Relaxed structures from a DFT study of ZrCp(NMe2)3 adsorbed on Si(100)-(2×1), with one NH2 and one H on each dimer, and every NH2 on the same side of the row

They can include metastable forms and reference structures, such as a clean host or a free molecule. Learned potentials proposed many of the starting structures, and made any amorphous part.

A slab (C11H51N7Si56Zr), relaxed in r2SCAN+rVV10 with the first 32 atoms held:
126
Lattice="10.8715 0 0 0 10.8715 0 0 0 35" pbc="T T F"
H 0.806 0.806 5.006
H 6.239 0.804 5
H 1.912 1.912 5.006
H 7.35 1.914 5
H 3.524 3.524 5.006
H 8.957 3.522 5
H 4.63 4.63 5.006
H 10.068 4.632 5
H 0.804 6.239 5
H 6.242 6.242 5.006
H 7.348 7.348 5.006
H 1.914 7.35 5
H 3.522 8.957 5
H 8.959 8.959 5.006
H 4.632 10.068 5
H 10.066 10.066 5.006
Si 0 0 5.928
Si 5.436 0 5.928
Si 2.718 2.718 5.928
Si 8.154 2.718 5.928
Si 0 5.436 5.928
Si 5.436 5.436 5.928
Si 2.718 8.154 5.928
Si 8.154 8.154 5.928
Si 4.077 1.359 7.287
Si 9.513 1.359 7.287
Si 1.359 4.077 7.287
Si 6.795 4.077 7.287
Si 4.077 6.795 7.287
Si 9.513 6.795 7.287
Si 1.359 9.513 7.287
Si 6.795 9.513 7.287
Si 8.13 0.023 8.644
Si 5.452 2.696 8.644
Si 10.85 2.74 8.647
Si 8.181 5.413 8.64
Si 2.695 5.458 8.645
Si 0.025 8.125 8.641
Si 5.412 8.18 8.644
Si 2.739 10.856 8.645
Si 1.365 1.367 9.931
Si 4.068 4.072 9.927
Si 6.8 6.797 9.911
Si 9.516 9.507 9.912
Si 6.787 1.357 10.079
Si 9.515 4.08 10.082
Si 1.358 6.79 10.084
Si 4.075 9.522 10.081
Si 5.451 5.426 11.22
Si 8.161 8.149 11.233
Si 0.012 10.855 11.227
Si 2.709 2.729 11.271
Si 5.431 0.005 11.492
Si 8.152 2.714 11.467
Si 0.013 5.421 11.492
Si 2.725 8.152 11.472
Si 9.585 1.274 12.687
Si 6.723 4.14 12.721
Si 4.18 6.731 12.691
Si 9.449 6.862 12.717
Si 6.876 9.439 12.719
Si 1.292 9.572 12.731
Si 4.005 1.444 12.754
Si 1.429 4.008 12.786
Si 2.2 0.506 13.945
Si 7.654 5.932 13.924
Si 10.347 8.669 13.927
Si 0.465 2.179 13.974
Si 4.926 3.25 13.962
Si 3.241 4.995 13.967
Si 5.965 7.653 13.952
Si 8.636 10.4 13.951
H 8.027 5.559 15.327
H 10.719 8.279 15.328
H 2.545 0.161 15.363
H 5.331 2.884 15.356
N 8.133 0.106 15.505
N 10.776 2.371 15.615
N 2.974 5.673 15.558
H 2.558 6.596 15.558
N 5.67 8.137 15.599
H 5.216 9.033 15.721
H 10.149 3.142 15.803
H 8.784 0.727 15.972
H 5.2 7.453 16.18
H 2.808 8.91 16.195
H 7.729 10.316 16.156
H 2.699 3.004 16.277
H 2.517 5.104 16.257
H 0.561 2.257 16.383
H 4.581 10.574 16.968
H 3.619 1.792 17.146
H 1.415 8.631 17.24
C 2.486 8.83 17.247
H 10.335 10.005 17.227
C 3.022 2.694 17.287
H 0.794 4.158 17.529
H 3.687 3.481 17.673
H 3.002 7.954 17.673
N 2.795 10.031 17.985
C 4.227 10.281 17.971
H 9.702 1.593 18.065
N 1.894 2.455 18.166
C 10.394 10.36 18.247
H 4.794 9.389 18.275
C 1.178 3.679 18.446
H 4.494 0.219 18.658
C 10.056 0.787 18.689
H 1.827 4.419 18.94
Zr 1.723 0.575 19.047
H 0.326 3.495 19.103
H 0.298 8.592 19.363
C 10.833 9.618 19.371
C 10.297 0.853 20.081
C 10.775 10.46 20.504
N 2.916 0.86 20.709
H 10.149 1.715 20.715
H 2.884 2.951 20.79
H 3.127 9.654 20.946
C 3.2 2.099 21.394
H 0.184 10.193 21.512
C 3.343 10.584 21.481
H 4.277 2.208 21.592
H 4.428 10.609 21.668
H 2.689 2.163 22.368
H 2.846 10.532 22.463

A slab (C11H51N7Si56Zr), relaxed in r2SCAN+rVV10 with the first 32 atoms held:
126
Lattice="10.8715 0 0 0 10.8715 0 0 0 35" pbc="T T F"
H 0.806 0.806 5.006
H 6.239 0.804 5
H 1.912 1.912 5.006
H 7.35 1.914 5
H 3.524 3.524 5.006
H 8.957 3.522 5
H 4.63 4.63 5.006
H 10.068 4.632 5
H 0.804 6.239 5
H 6.242 6.242 5.006
H 7.348 7.348 5.006
H 1.914 7.35 5
H 3.522 8.957 5
H 8.959 8.959 5.006
H 4.632 10.068 5
H 10.066 10.066 5.006
Si 0 0 5.928
Si 5.436 0 5.928
Si 2.718 2.718 5.928
Si 8.154 2.718 5.928
Si 0 5.436 5.928
Si 5.436 5.436 5.928
Si 2.718 8.154 5.928
Si 8.154 8.154 5.928
Si 4.077 1.359 7.287
Si 9.513 1.359 7.287
Si 1.359 4.077 7.287
Si 6.795 4.077 7.287
Si 4.077 6.795 7.287
Si 9.513 6.795 7.287
Si 1.359 9.513 7.287
Si 6.795 9.513 7.287
Si 8.13 0.025 8.644
Si 5.458 2.692 8.641
Si 10.848 2.742 8.645
Si 8.178 5.417 8.645
Si 2.696 5.458 8.644
Si 0.019 8.13 8.642
Si 5.414 8.176 8.646
Si 2.744 10.85 8.644
Si 1.361 1.361 9.918
Si 4.076 4.07 9.916
Si 6.8 6.8 9.925
Si 9.508 9.512 9.919
Si 6.792 1.359 10.084
Si 9.512 4.079 10.084
Si 1.355 6.793 10.078
Si 4.081 9.516 10.084
Si 2.715 2.72 11.242
Si 5.452 5.415 11.226
Si 0.009 10.862 11.227
Si 8.149 8.167 11.253
Si 8.158 2.712 11.48
Si 0.006 5.433 11.486
Si 2.721 8.147 11.469
Si 5.445 10.867 11.493
Si 9.606 1.286 12.705
Si 4.002 1.431 12.723
Si 1.445 4.014 12.745
Si 6.733 4.144 12.738
Si 4.168 6.714 12.687
Si 9.44 6.871 12.722
Si 1.296 9.581 12.721
Si 6.884 9.457 12.769
Si 2.207 0.508 13.938
Si 4.927 3.221 13.944
Si 7.643 5.958 13.939
Si 10.372 8.661 13.937
Si 0.506 2.226 13.964
Si 3.249 4.961 13.966
Si 5.912 7.666 13.959
Si 8.695 10.406 13.997
H 2.585 0.128 15.337
H 5.29 2.817 15.34
H 8.064 5.61 15.333
H 10.774 8.265 15.326
N 8.473 0.092 15.629
N 0.137 2.683 15.605
N 2.968 5.507 15.605
N 5.432 8.101 15.571
H 10.532 3.569 15.716
H 2.309 6.272 15.696
H 7.887 0.906 15.767
H 5.2 9.068 15.751
H 4.756 7.485 16.008
H 10.504 1.979 16.134
H 7.881 3.529 16.347
H 2.705 4.787 16.268
H 5.972 5.116 16.423
H 8.293 10.28 16.357
H 8.134 7.867 16.45
H 10.657 5.851 17.056
C 7.913 3.571 17.449
C 6.058 5.06 17.52
C 8.275 8.127 17.49
H 0.764 4.479 17.591
H 10.487 8.285 17.709
H 7.297 2.736 17.819
H 8.941 3.402 17.775
H 5.402 4.237 17.846
N 7.423 4.841 17.949
C 0.361 5.455 17.901
H 5.656 5.987 17.931
H 1.219 6.13 18.066
H 6.181 8.198 18.23
C 9.505 8.332 18.156
C 7.236 8.284 18.44
N 10.406 5.32 19.081
Zr 8.517 6.142 19.129
C 9.226 8.616 19.513
C 7.825 8.586 19.689
H 0.657 3.729 19.892
C 0.276 4.723 20.171
H 9.962 8.819 20.278
H 6.509 4.153 20.473
H 1.149 5.331 20.456
H 7.296 8.756 20.615
H 10.508 4.606 21.046
N 7.885 5.636 21.023
C 6.86 4.672 21.365
H 5.995 5.153 21.848
H 9.14 7.05 21.948
H 7.242 3.918 22.07
C 8.355 6.333 22.201
H 7.546 6.884 22.707
H 8.777 5.632 22.936

A slab (C11H51N7Si56Zr), relaxed in r2SCAN+rVV10 with the first 32 atoms held:
126
Lattice="10.8715 0 0 0 10.8715 0 0 0 35" pbc="T T F"
H 0.806 0.806 5.006
H 6.239 0.804 5
H 1.912 1.912 5.006
H 7.35 1.914 5
H 3.524 3.524 5.006
H 8.957 3.522 5
H 4.63 4.63 5.006
H 10.068 4.632 5
H 0.804 6.239 5
H 6.242 6.242 5.006
H 7.348 7.348 5.006
H 1.914 7.35 5
H 3.522 8.957 5
H 8.959 8.959 5.006
H 4.632 10.068 5
H 10.066 10.066 5.006
Si 0 0 5.928
Si 5.436 0 5.928
Si 2.718 2.718 5.928
Si 8.154 2.718 5.928
Si 0 5.436 5.928
Si 5.436 5.436 5.928
Si 2.718 8.154 5.928
Si 8.154 8.154 5.928
Si 4.077 1.359 7.287
Si 9.513 1.359 7.287
Si 1.359 4.077 7.287
Si 6.795 4.077 7.287
Si 4.077 6.795 7.287
Si 9.513 6.795 7.287
Si 1.359 9.513 7.287
Si 6.795 9.513 7.287
Si 8.132 0.024 8.644
Si 5.458 2.701 8.644
Si 10.847 2.742 8.644
Si 8.17 5.416 8.644
Si 2.696 5.46 8.646
Si 0.028 8.132 8.642
Si 5.413 8.176 8.646
Si 2.743 10.842 8.64
Si 1.358 1.35 9.908
Si 4.083 4.087 9.926
Si 6.789 6.792 9.93
Si 9.518 9.512 9.916
Si 6.795 1.365 10.079
Si 9.507 4.081 10.08
Si 1.365 6.801 10.085
Si 4.073 9.506 10.086
Si 2.729 2.699 11.213
Si 8.168 8.146 11.231
Si 0.009 10.864 11.237
Si 5.426 5.449 11.269
Si 8.153 2.721 11.484
Si 0.001 5.439 11.471
Si 2.73 8.141 11.502
Si 5.444 10.866 11.469
Si 9.6 1.294 12.716
Si 4.007 1.42 12.714
Si 1.439 3.99 12.675
Si 6.724 4.155 12.74
Si 9.448 6.867 12.735
Si 6.894 9.451 12.702
Si 1.293 9.584 12.732
Si 4.154 6.729 12.792
Si 2.203 0.522 13.931
Si 4.92 3.219 13.93
Si 10.361 8.672 13.947
Si 0.492 2.252 13.951
Si 3.178 4.902 13.97
Si 7.653 5.948 13.956
Si 5.983 7.693 13.976
Si 8.666 10.398 13.961
H 2.589 0.149 15.332
H 5.315 2.801 15.315
H 10.737 8.294 15.349
H 8.027 5.58 15.36
N 10.825 2.795 15.504
N 8.322 0.052 15.593
N 2.505 5.106 15.556
H 1.637 5.623 15.612
N 5.788 8.281 15.611
H 7.796 0.917 15.657
H 5.185 9.086 15.729
H 10.278 2.147 16.056
H 0.602 3.318 16.083
H 7.863 10.228 16.171
H 5.576 7.605 16.332
H 3.069 5.285 16.383
H 5.222 5.489 16.504
H 3.878 2.148 17.034
H 10.698 5.898 17.069
H 5.351 3.984 17.401
C 5.222 5.058 17.523
H 3.711 7.353 17.531
H 1.364 1.541 17.677
H 9.655 3.831 17.683
C 3.488 2.073 18.039
H 6.114 5.458 18.03
H 1.246 6.48 17.953
C 0.321 5.903 18.053
N 4.011 5.368 18.252
C 2.156 1.753 18.38
N 0.582 4.554 18.525
C 3.912 6.806 18.467
C 10.215 3.813 18.628
H 10.535 6.456 18.742
H 10.402 2.773 18.898
H 4.846 7.209 18.89
C 4.207 2.29 19.241
Zr 2.518 4.191 19.154
H 3.11 7.044 19.169
H 5.25 2.562 19.319
H 9.556 4.245 19.398
C 2.046 1.782 19.79
C 3.316 2.111 20.324
H 1.15 1.593 20.365
N 2.402 5.166 20.969
H 4.498 5.162 21.122
H 0.324 5.306 21.163
H 3.558 2.213 21.371
C 3.615 5.381 21.73
C 1.226 5.455 21.757
H 3.697 6.426 22.065
H 1.232 6.496 22.115
H 3.66 4.748 22.631
H 1.158 4.813 22.65

A slab (C11H51N7Si56Zr), relaxed in r2SCAN+rVV10 with the first 32 atoms held:
126
Lattice="10.8715 0 0 0 10.8715 0 0 0 35" pbc="T T F"
H 0.806 0.806 5.006
H 6.239 0.804 5
H 1.912 1.912 5.006
H 7.35 1.914 5
H 3.524 3.524 5.006
H 8.957 3.522 5
H 4.63 4.63 5.006
H 10.068 4.632 5
H 0.804 6.239 5
H 6.242 6.242 5.006
H 7.348 7.348 5.006
H 1.914 7.35 5
H 3.522 8.957 5
H 8.959 8.959 5.006
H 4.632 10.068 5
H 10.066 10.066 5.006
Si 0 0 5.928
Si 5.436 0 5.928
Si 2.718 2.718 5.928
Si 8.154 2.718 5.928
Si 0 5.436 5.928
Si 5.436 5.436 5.928
Si 2.718 8.154 5.928
Si 8.154 8.154 5.928
Si 4.077 1.359 7.287
Si 9.513 1.359 7.287
Si 1.359 4.077 7.287
Si 6.795 4.077 7.287
Si 4.077 6.795 7.287
Si 9.513 6.795 7.287
Si 1.359 9.513 7.287
Si 6.795 9.513 7.287
Si 8.131 0.026 8.644
Si 5.46 2.7 8.644
Si 10.847 2.742 8.642
Si 8.169 5.416 8.644
Si 2.698 5.46 8.646
Si 0.027 8.133 8.643
Si 5.411 8.176 8.646
Si 2.741 10.842 8.639
Si 1.356 1.349 9.908
Si 4.085 4.084 9.926
Si 6.784 6.79 9.929
Si 9.517 9.515 9.915
Si 6.793 1.363 10.083
Si 9.508 4.08 10.076
Si 1.367 6.803 10.084
Si 4.072 9.508 10.085
Si 2.731 2.693 11.211
Si 8.163 8.148 11.222
Si 0.004 10.87 11.241
Si 5.428 5.441 11.273
Si 8.157 2.72 11.482
Si 0.004 5.436 11.463
Si 2.728 8.149 11.504
Si 5.437 10.863 11.474
Si 9.596 1.297 12.726
Si 4.013 1.43 12.721
Si 1.445 3.99 12.667
Si 6.728 4.146 12.744
Si 9.454 6.872 12.713
Si 6.886 9.441 12.702
Si 1.288 9.589 12.737
Si 4.157 6.732 12.787
Si 2.21 0.521 13.943
Si 4.915 3.233 13.94
Si 7.67 5.949 13.937
Si 10.351 8.674 13.935
Si 0.518 2.247 13.951
Si 3.165 4.934 13.959
Si 5.978 7.686 13.992
Si 8.656 10.392 13.955
H 2.59 0.155 15.347
H 5.286 2.815 15.332
H 8.107 5.57 15.321
H 10.703 8.313 15.341
N 2.436 5.319 15.473
N 8.314 0.002 15.599
N 0.2 2.803 15.588
H 10.432 3.589 15.641
N 5.732 8.279 15.607
H 7.825 0.883 15.701
H 5.22 9.151 15.672
H 1.844 4.604 15.882
H 2.488 8.105 16.125
H 10.736 2.085 16.22
H 2.865 5.89 16.188
H 7.837 10.171 16.154
H 5.904 5.411 16.257
H 5.42 7.652 16.349
H 0.57 6.631 16.763
H 4.522 4.703 17.089
C 2.531 8.348 17.199
C 5.496 5.169 17.252
H 3.554 8.674 17.428
H 1.872 9.214 17.361
H 7.294 7.079 17.519
H 6.166 4.404 17.681
C 0.756 6.875 17.817
N 2.143 7.223 18.039
N 5.393 6.342 18.095
H 0.092 7.714 18.075
H 0.468 6.017 18.423
C 6.715 6.853 18.425
H 1.836 4.083 18.795
H 7.302 6.126 19.011
H 6.637 7.777 19
H 4.406 3.548 19.321
Zr 3.695 6.688 19.285
C 2.408 4.474 19.623
H 2.626 9.661 19.612
C 3.761 4.193 19.897
H 4.072 10.518 20.175
N 4.157 8.411 20.314
C 3.417 9.654 20.362
C 1.941 5.379 20.612
H 0.947 5.795 20.675
C 4.136 4.925 21.05
H 5.926 9.159 21.198
H 5.714 7.412 21.32
C 5.176 8.366 21.34
H 2.951 9.81 21.347
H 5.114 4.921 21.509
C 3.005 5.646 21.5
H 4.753 8.491 22.349
H 2.969 6.304 22.356

The free adsorbate (C11H23N3Zr), relaxed in r2SCAN+rVV10:
38
C11H23N3Zr
Zr -0.282 -0.064 0.007
C -2.062 -1.893 0.299
C -2.492 -1.143 -0.823
C -2.828 0.154 -0.38
C -2.598 0.213 1.013
C -2.128 -1.055 1.434
H -1.726 -2.919 0.287
H -2.552 -1.495 -1.841
H -3.176 0.964 -1.003
H -2.747 1.073 1.65
H -1.858 -1.327 2.444
C 2.254 -1.299 -1.024
N 0.807 -1.435 -1.104
C 0.469 -2.569 -1.933
H 2.722 -2.215 -0.634
H 2.695 -1.105 -2.014
H 2.535 -0.476 -0.363
H 0.904 -3.501 -1.538
H 0.856 -2.448 -2.956
H -0.609 -2.703 -2.001
C 1.313 1.426 2.326
N 0.905 0.202 1.677
C 1.243 -0.96 2.469
H 0.827 1.558 3.306
H 2.399 1.44 2.506
H 1.063 2.286 1.703
H 2.329 -1.028 2.641
H 0.759 -0.949 3.459
H 0.939 -1.881 1.96
C 0.948 2.068 -1.809
N -0.117 1.803 -0.86
C -0.958 2.967 -0.703
H 1.588 2.897 -1.472
H 0.551 2.344 -2.798
H 1.582 1.189 -1.944
H -0.376 3.836 -0.36
H -1.437 3.258 -1.652
H -1.745 2.79 0.031
